Relaxed structures: Fm-3m TiN(100) on I4/mcm Ba3TiS5(001)

8 cells of TiN(100) on 1 of Ba3TiS5(001), with [010] along [100]; the film is strained by −0.4% and −0.4% in the plane and +0.4% along its normal. The learned potential PET-MAD placed the film on the substrate, for up to three pairs of terminations. DFT then relaxed up to 6 Å on each side of the interface, with the rest of the substrate held and the rest of the film rigid, and the same atoms of each slab alone.

The interface (18 Ba, 48 N, 30 S and 54 Ti atoms), relaxed in r2SCAN+rVV10:
150
Lattice="8.4275 0 0 0 8.4275 0 0 0 48" pbc="T T F"
S 3.976 4.101 6.836
Ba 3.47 6.873 7.113
Ba 1.348 3.05 7.224
S 2.66 0.915 8.976
S 1.265 5.568 9.018
S 7.304 2.8 9.163
S 5.559 7.115 9.227
Ti 0.041 4.239 10.404
Ba 4.325 4.189 10.427
Ti 4.16 8.4 10.41
Ba 8.389 0.002 10.716
S 5.363 1.309 11.769
S 1.359 3.022 11.77
S 7.19 5.414 11.84
S 2.994 7.146 11.85
S 0 0 13.904
Ba 2.854 1.36 13.904
Ba 7.067 2.854 13.904
S 4.214 4.214 13.904
Ba 1.36 5.574 13.904
Ba 5.574 7.067 13.904
S 5.47 1.257 16.012
S 1.257 2.957 16.012
S 7.171 5.47 16.012
S 2.957 7.171 16.012
Ba 0 0 17.371
Ti 4.214 0 17.371
Ti 0 4.214 17.371
Ba 4.214 4.214 17.371
S 2.957 1.257 18.731
S 7.171 2.957 18.731
S 1.257 5.47 18.731
S 5.47 7.171 18.731
S 0 0 20.838
Ba 5.574 1.36 20.838
Ba 1.36 2.854 20.838
S 4.214 4.214 20.838
Ba 7.067 5.574 20.838
Ba 2.854 7.067 20.838
S 2.996 1.268 22.908
S 7.204 3.009 22.916
S 1.331 5.422 22.964
S 5.379 7.123 22.963
Ba 8.399 8.424 24.047
Ba 4.315 4.195 24.19
Ti 4.18 0.011 24.349
Ti 0.04 4.209 24.355
S 5.559 1.321 25.52
S 7.291 5.627 25.596
S 1.333 2.914 25.719
S 2.685 7.463 25.763
Ba 3.38 1.518 27.61
Ba 1.274 5.399 27.569
S 4.119 4.414 27.887
Ti 4.01 4.364 30.245
N 1.915 0.161 30.399
N 3.994 2.236 30.433
N 1.871 4.379 30.432
N 8.225 6.455 30.398
N 6.1 0.145 30.454
N 8.204 2.267 30.47
N 6.121 4.357 30.509
N 4.005 6.488 30.51
Ti 8.207 0.146 30.612
Ti 6.117 2.254 30.627
Ti 6.112 6.466 30.613
Ti 4.026 0.124 30.692
Ti 1.857 2.268 30.652
Ti 8.184 4.361 30.677
Ti 1.912 6.499 30.675
N 4.004 0.15 32.631
N 8.217 0.148 32.593
N 1.889 2.265 32.607
Ti 3.991 2.322 32.646
N 6.104 2.254 32.606
N 3.997 4.359 32.573
N 8.212 4.365 32.624
N 1.898 6.478 32.623
N 6.114 6.471 32.602
Ti 6.127 0.149 32.663
Ti 1.88 0.163 32.666
Ti 8.217 2.239 32.669
Ti 1.96 4.367 32.657
Ti 6.034 4.364 32.661
Ti 4.007 6.397 32.669
Ti 8.217 6.486 32.652
Ti 4.003 0.152 34.719
Ti 8.216 0.152 34.703
Ti 1.887 2.251 34.712
Ti 6.115 2.252 34.715
Ti 3.999 4.362 34.738
Ti 8.217 4.365 34.717
Ti 1.891 6.479 34.716
Ti 6.113 6.475 34.713
N 1.902 0.151 34.77
N 6.101 0.15 34.771
N 4.003 2.255 34.765
N 8.213 2.267 34.774
N 1.891 4.365 34.767
N 6.112 4.364 34.772
N 4.003 6.474 34.776
N 8.215 6.465 34.767
N 4.003 0.151 36.846
N 8.217 0.151 36.846
N 1.896 2.258 36.846
N 6.11 2.258 36.846
N 4.003 4.365 36.846
N 8.217 4.365 36.846
N 1.896 6.472 36.846
N 6.11 6.472 36.846
Ti 1.895 0.152 36.877
Ti 6.108 0.152 36.877
Ti 4.002 2.259 36.877
Ti 8.215 2.259 36.877
Ti 1.895 4.366 36.877
Ti 6.108 4.366 36.877
Ti 4.002 6.473 36.877
Ti 8.215 6.473 36.877
N 1.896 0.15 38.98
Ti 4.002 0.15 38.96
N 6.11 0.15 38.98
Ti 8.215 0.15 38.96
Ti 1.895 2.257 38.96
N 4.003 2.257 38.98
Ti 6.108 2.257 38.96
N 8.217 2.257 38.98
N 1.896 4.363 38.98
Ti 4.002 4.364 38.96
N 6.11 4.363 38.98
Ti 8.215 4.364 38.96
Ti 1.895 6.47 38.96
N 4.003 6.47 38.98
Ti 6.108 6.47 38.96
N 8.217 6.47 38.98
Ti 1.897 0.149 40.965
Ti 6.111 0.149 40.965
Ti 4.004 2.256 40.965
Ti 8.217 2.256 40.965
Ti 1.897 4.363 40.965
Ti 6.111 4.363 40.965
Ti 4.004 6.47 40.965
Ti 8.217 6.47 40.965
N 4.005 0.152 41.152
N 8.218 0.152 41.152
N 1.898 2.259 41.152
N 6.111 2.259 41.152
N 4.005 4.365 41.152
N 8.218 4.365 41.152
N 1.898 6.472 41.152
N 6.111 6.472 41.152

The strained slab of Fm-3m TiN(100) alone (48 N and 48 Ti atoms), relaxed in r2SCAN+rVV10:
96
Lattice="8.4275 0 0 0 8.4275 0 0 0 24" pbc="T T F"
N 1.905 0.15 6.662
N 6.119 0.15 6.662
N 4.012 2.257 6.662
N 8.226 2.257 6.662
N 1.905 4.364 6.662
N 6.119 4.364 6.662
N 4.012 6.471 6.662
N 8.226 6.47 6.662
Ti 4.012 0.15 6.829
Ti 8.226 0.15 6.828
Ti 1.905 2.257 6.828
Ti 6.119 2.257 6.828
Ti 4.012 4.364 6.828
Ti 8.226 4.364 6.829
Ti 1.905 6.471 6.828
Ti 6.119 6.471 6.828
N 4.012 0.15 8.805
N 8.226 0.15 8.805
N 1.905 2.257 8.805
N 6.119 2.257 8.805
N 4.012 4.364 8.805
N 8.226 4.364 8.805
N 1.905 6.471 8.805
N 6.119 6.471 8.805
Ti 1.903 0.15 8.866
Ti 6.121 0.15 8.866
Ti 4.012 2.259 8.866
Ti 8.226 2.255 8.866
Ti 1.907 4.364 8.867
Ti 6.117 4.364 8.867
Ti 4.012 6.469 8.867
Ti 8.226 6.473 8.866
Ti 4.012 0.15 10.919
Ti 8.226 0.15 10.919
Ti 1.905 2.257 10.919
Ti 6.119 2.257 10.919
Ti 4.012 4.364 10.919
Ti 8.226 4.364 10.919
Ti 1.905 6.471 10.919
Ti 6.119 6.471 10.919
N 1.906 0.15 10.974
N 6.118 0.151 10.974
N 4.012 2.257 10.974
N 8.226 2.258 10.974
N 1.905 4.364 10.974
N 6.119 4.364 10.974
N 4.012 6.472 10.974
N 8.226 6.47 10.974
N 4.013 0.15 13.046
N 8.227 0.15 13.046
N 1.906 2.257 13.046
N 6.12 2.257 13.046
N 4.013 4.364 13.046
N 8.227 4.364 13.046
N 1.906 6.47 13.046
N 6.12 6.47 13.046
Ti 1.905 0.151 13.076
Ti 6.118 0.151 13.076
Ti 4.011 2.258 13.076
Ti 8.225 2.258 13.076
Ti 1.905 4.364 13.076
Ti 6.118 4.364 13.076
Ti 4.011 6.471 13.076
Ti 8.225 6.471 13.076
N 1.906 0.148 15.179
Ti 4.011 0.149 15.159
N 6.12 0.148 15.179
Ti 8.225 0.149 15.159
Ti 1.905 2.256 15.159
N 4.013 2.255 15.179
Ti 6.118 2.256 15.159
N 8.227 2.255 15.179
N 1.906 4.362 15.179
Ti 4.011 4.362 15.159
N 6.12 4.362 15.179
Ti 8.225 4.362 15.159
Ti 1.905 6.469 15.159
N 4.013 6.469 15.179
Ti 6.118 6.469 15.159
N 8.227 6.469 15.179
Ti 1.907 0.148 17.165
Ti 6.12 0.148 17.165
Ti 4.013 2.255 17.165
Ti 8.227 2.255 17.165
Ti 1.907 4.362 17.165
Ti 6.12 4.362 17.165
Ti 4.013 6.469 17.165
Ti 8.227 6.469 17.165
N 4.014 0.15 17.352
N 8.228 0.15 17.352
N 1.907 2.257 17.352
N 6.121 2.257 17.352
N 4.014 4.364 17.352
N 8.228 4.364 17.352
N 1.907 6.471 17.352
N 6.121 6.471 17.352
